Relaxed structures: Au3Ba on amorphous SiO2

The learned potential PET-MAD made the oxide and the electrode by melting and quenching. DFT then relaxed the atoms toward forces of 0.1 eV/Å.

A periodic stack of oxide and electrode (Au32Ba10O68Si34), relaxed in r2SCAN:
144
Lattice="10.5 0 0 0 10.5 0 0 0 26.3145" pbc="T T T"
O 1.914 7.394 0.047
O 6.546 7.519 0.053
O 5.169 5.213 0.283
Si 3.137 8.348 0.502
Si 4.949 3.68 0.75
O 9.072 3.799 0.898
O 6.425 3.055 0.971
Si 10.449 4.664 1.004
Si 5.608 6.603 0.991
O 4.261 7.454 1.248
O 1.27 3.769 1.308
O 7.169 9.763 1.335
O 2.694 9.463 1.569
Si 7.858 3.098 1.727
O 2.265 1.484 2.046
O 8.301 1.582 2.019
O 3.913 3.63 2.013
Si 2.391 3.077 2.24
O 10.237 5.717 2.217
O 6.451 6.226 2.33
Si 7.907 0.094 2.495
Si 2.471 0.035 2.734
O 9.248 9.788 2.847
O 7.577 3.912 3.104
Si 7.09 5.386 3.564
O 1.218 10.056 3.616
Si 10.021 6.22 3.734
O 3.697 0.185 3.789
O 6.963 0.208 3.8
O 2.077 3.44 3.786
O 0.007 7.738 3.86
Si 10.331 9.324 3.937
O 8.441 6.104 4.132
O 4.597 7.552 4.382
O 5.885 5.22 4.663
O 0.532 5.393 4.709
O 10.403 1.777 5.003
Si 1.818 4.472 4.976
Si 4.624 6.103 5.166
O 3.207 5.291 5.287
Si 6.663 0.198 5.385
Si 3.784 0.386 5.4
O 9.842 9.73 5.432
O 5.275 1.019 5.681
Si 4.932 8.339 5.824
O 6.348 9.148 5.835
O 2.53 1.247 5.934
Si 9.577 0.721 6.007
O 3.769 9.424 6.13
O 7.96 0.846 6.164
Si 1.098 1.967 6.154
O 1.473 3.56 6.309
O 4.877 6.88 6.62
O 0.117 1.165 7.247
Ba 2.83 5.121 8.491
Au 9.645 7.336 9.774
Au 4.355 7.521 10.01
Au 7.02 7.278 10.155
Au 3.72 2.61 10.295
Au 1.688 7.506 10.294
Ba 5.882 10.317 10.305
Au 5.38 4.986 10.37
Ba 1.172 0.561 10.942
Au 8.62 1.483 11.421
Au 6.205 2.72 11.584
Au 8.81 9.273 11.636
Ba 8.94 4.846 11.766
Au 3.068 8.943 12.23
Au 4.205 0.968 12.828
Au 7.055 7.549 12.986
Au 0.862 7.403 13.051
Ba 3.958 5.935 13.183
Au 10.306 2.285 13.532
Au 10.375 9.886 13.977
Au 2.429 2.737 14.102
Au 5.059 9.069 14.126
Au 5.229 3.192 14.194
Ba 7.382 0.799 14.299
Au 7.05 5.096 14.437
Au 0.733 4.848 14.478
Au 9.221 6.751 14.573
Au 2.472 10.282 14.656
Au 9.035 3.477 15.749
Au 6.79 7.681 15.83
Au 3.17 4.539 16.216
Au 3.933 1.819 16.274
Ba 1.287 7.633 16.489
Au 8.851 9.471 16.451
Au 4.348 6.888 16.772
Au 4.268 9.63 16.786
Ba 0.804 1.353 16.976
Au 8.097 1.514 17.493
Ba 6.234 4.263 17.492
Au 8.633 6.779 17.618
O 0.723 9.456 18.142
Au 5.526 1.182 18.324
Ba 6.853 9.051 19.04
Si 9.735 6.395 19.66
Si 0.529 9.107 19.653
O 0.716 2.231 19.877
O 10.474 4.915 19.86
O 0.467 7.494 19.989
O 9.573 9.59 20.331
O 1.625 10.105 20.454
Si 10.422 3.503 20.604
O 8.89 3.03 20.747
Si 1.306 1.101 20.956
O 8.632 6.496 20.976
O 6.285 2.864 21.262
O 7.938 0.621 21.523
O 2.537 1.917 21.643
Si 7.774 2.221 21.564
O 6.234 7.473 21.67
Si 9.356 10.348 21.74
O 3.413 7.265 21.817
O 0.064 0.893 22.019
O 0.647 3.664 22.077
O 3.08 4.623 22.114
Si 7.526 6.525 22.138
Si 2.181 3.3 22.449
O 6.813 5.137 22.522
Si 4.854 7.638 22.541
Si 6.39 3.612 22.742
Si 3.177 6.029 22.91
O 9.255 9.371 22.991
O 7.725 2.74 23.147
O 4.877 9.12 23.148
O 8.115 7.117 23.531
O 4.619 6.422 23.647
O 5.121 3.368 23.68
O 2.533 2.939 23.994
O 2 6.082 24.011
Si 9.103 8.252 24.125
O 4.207 0.885 24.193
Si 4.016 2.459 24.443
O 0.04 7.656 24.502
Si 4.698 9.901 24.549
Si 1.058 6.639 25.21
O 6.115 9.951 25.309
O 8.514 8.924 25.474
O 3.651 9.104 25.483
O 0.23 5.445 25.932
O 4.176 2.765 26.003
Si 7.09 9.038 26.213

A periodic stack of oxide and electrode (Au32Ba10O68Si34), relaxed in r2SCAN:
144
Lattice="10.5 0 0 0 10.5 0 0 0 26.258" pbc="T T T"
O 5.04 8.889 0.116
O 4.53 1.62 0.213
O 7.659 8.685 0.593
Si 9.069 7.891 0.858
O 2.425 0.512 1.229
Si 6.212 9.097 1.183
Si 5.141 1.503 1.698
O 9.913 8.978 1.672
O 6 0.13 1.803
O 9.245 6.522 1.772
O 5.754 2.937 2.261
O 6.084 7.951 2.298
O 1.346 6.274 2.436
O 0.325 0.691 2.488
O 3.49 4.552 2.542
Si 1.945 0.975 2.734
O 3.83 1.786 2.788
Si 10.29 5.943 2.891
Si 9.877 9.994 2.891
Si 4.397 3.347 3.141
O 10.226 4.328 3.117
Si 2.744 5.878 3.168
O 3.842 7.064 3.239
O 8.418 0.076 3.388
O 1.553 2.434 3.458
Si 5.337 7.545 3.628
O 2.446 10.328 3.818
Si 0.188 3.096 4.075
O 10.465 9.235 4.197
O 9.904 6.566 4.348
O 9.328 2.274 4.45
O 6.192 6.432 4.462
O 5.382 8.891 4.54
Si 8.336 1.01 4.732
O 4.624 3.649 4.694
O 2.316 5.612 4.695
O 6.786 1.368 5.128
Si 2.751 10.291 5.404
O 0.771 3.575 5.545
O 3.908 0.946 5.565
Si 10.355 9.637 5.747
O 9.073 0.15 5.953
Si 1.679 4.865 5.956
Si 9.771 6.686 5.96
Si 5.451 1.194 6.113
Si 6.558 6.313 6.052
Si 5.082 8.92 6.131
O 3.447 8.979 6.146
O 1.269 10.393 6.155
Si 4.605 3.924 6.318
O 8.181 6.31 6.321
O 9.969 8.236 6.489
O 5.697 5.081 6.631
O 0.538 5.852 6.616
O 3.038 4.313 6.745
O 5.877 7.651 6.783
O 5.755 10.239 6.826
O 5.233 2.56 6.947
Ba 1.04 2.315 8.48
Ba 7.781 8.944 8.592
Ba 3.202 7.116 9.701
Au 4.13 1.623 9.98
Au 0.533 5.29 10.218
Au 10.447 8.18 10.249
Au 9.709 0.528 10.334
Au 6.949 1.22 10.251
Au 2.96 3.988 10.309
Au 8.781 3.349 10.427
Au 8.513 6.136 10.37
Au 2.051 10.277 10.352
Au 5.783 3.874 10.456
Au 4.939 9.714 10.753
Au 6.205 7.255 10.91
Au 0.888 3.154 12.028
Au 1.543 8.239 12.516
Au 2.407 5.614 12.64
Ba 7.883 9.581 12.59
Au 7.089 3.283 12.845
Au 0.844 0.42 12.941
Au 5.141 5.221 12.934
Au 4.325 7.934 12.894
Ba 3.93 1.981 13.314
Au 9.427 2.166 13.638
Ba 9.299 5.649 13.639
Au 1.283 3.673 14.747
Au 0.018 8.867 14.685
Au 7.14 1.246 14.825
Au 2.724 9.61 14.763
Au 6.062 6.874 15.004
Au 5.393 9.605 15.066
Au 5.867 4.077 15.51
Au 7.989 9 15.685
Ba 2.907 6.416 15.783
Au 8.451 3.337 16.256
Au 3.384 3.224 16.529
Ba 0.445 1.098 16.581
Au 10.452 5.201 16.691
Au 10.181 7.855 17.151
Ba 5.846 1.179 17.699
Ba 7.537 6.139 17.771
Si 10.422 8.98 19.135
O 0.126 0.196 19.311
O 7.266 10.472 19.279
O 6.651 7.913 19.811
O 1.338 8.577 19.903
O 9.155 8.714 20.188
Si 7.619 9.28 20.217
O 5.04 5.806 20.316
O 2.478 6.237 20.256
O 4.023 8.279 20.375
O 0.874 2.384 20.547
Si 5.373 7.394 20.654
Si 2.465 7.813 20.683
Si 0.309 0.873 20.761
O 3.111 3.789 20.849
Si 3.608 5.32 20.971
Si 1.7 3.351 21.547
O 9.511 0.776 21.8
O 7.239 9.535 21.803
O 1.235 0.03 21.866
O 0.822 4.656 22.007
O 5.751 7.459 22.227
O 2.243 7.855 22.303
O 3.701 5.706 22.56
Si 10.467 0.012 22.93
O 2.023 2.561 22.925
Si 6.607 8.624 22.956
O 9.767 6.271 23.445
Si 2.87 6.832 23.396
Si 0.476 5.183 23.52
O 10.073 9.045 23.476
O 7.747 7.922 23.866
O 5.58 9.469 23.891
Si 9.333 7.719 24.072
O 0.198 1.059 24.164
O 1.715 6.007 24.177
Si 1.111 2.408 24.258
O 0.257 3.806 24.401
O 3.698 7.687 24.485
Si 4.384 9.085 24.911
O 3.284 10.282 25.047
O 2.129 2.183 25.493
O 9.665 7.6 25.657
Si 3.055 1.008 26.087
